Crystal record: DyY3Ni2Ge6 (P6/mmm)

DyY3Ni2Ge6 was derived from Y2NiGe3 (P6/mmm; itself a constructed crystal) by replacing 25% of the Y by Dy in an ordered pattern.

Method
We optimised the atoms and lattice with plane-wave PBEsol in VASP, keeping the symmetry. For comparison we relaxed it with the machine-learned potential MACE-MPA-0.

Computing times, on virtual CPUs of a shared Intel Xeon server
Method | k-points | One run
PBEsol (VASP) | 5×5×8 | not given
MACE-MPA-0 | n/a | under 1 s on 1 CPU
PBEsol+DMFT (w2dynamics) | 8×6×6 | 7.3 min on 8 CPUs
One run is the wall time to compute the 12-atom cell from scratch, at fixed geometry with those k-points, plus any analysis of its bands, orbitals and charges, which differs between methods. DMFT's k-points and times are for primitive cells, which can have fewer atoms, and one run covers its bands and all the iterations of its loop.

PBEsol: Without U the 4f levels lie too near the Fermi level. The density of states is a broadened average over interpolated bands, and can be 20% or more from the value at the Fermi level itself. The spins were started parallel, and another order may lie lower.

Structure
data_DyY3Ni2Ge6
_symmetry_space_group_name_H-M 'P6/mmm'
_symmetry_Int_Tables_number 191
_cell_length_a 8.136
_cell_length_b 8.136
_cell_length_c 4.002
_cell_angle_alpha 90
_cell_angle_beta 90
_cell_angle_gamma 120
loop_
_atom_site_label
_atom_site_fract_x
_atom_site_fract_y
_atom_site_fract_z
Ni1 0.3333 0.6667 0.5
Ge1 0.1731 0.3461 0.5
Dy1 0 0 0
Y1 0 0.5 0

Stability
At 0 K, MACE-MPA-0 finds no imaginary vibration in a supercell of 24 atoms.

Properties
Property | Method and value
Formation energy (eV/atom) | PBEsol gives −0.814, MACE-MPA-0 gives −0.755
Spin moment per atom (μB) | PBEsol gives 0.39
Volume per atom (Å³) | PBEsol gives 19.12, MACE-MPA-0 gives 19.86
Bulk modulus (GPa) | MACE-MPA-0 gives 93
Density of states within 0.4 eV of E_F (states/eV per atom) | PBEsol gives 0.83

It has no band gap in PBEsol, and the states at the Fermi level are mainly Dy f. Dynamical mean-field theory (PBEsol+DMFT in w2dynamics; U = 8.5 eV and J = 0.93 eV on Ni d; no 4f states) describes the paramagnet at 600 K. Such results depend on U and J. The paramagnet is a Fermi liquid. It has a mass enhancement of 1.1 and no large unscreened d moment.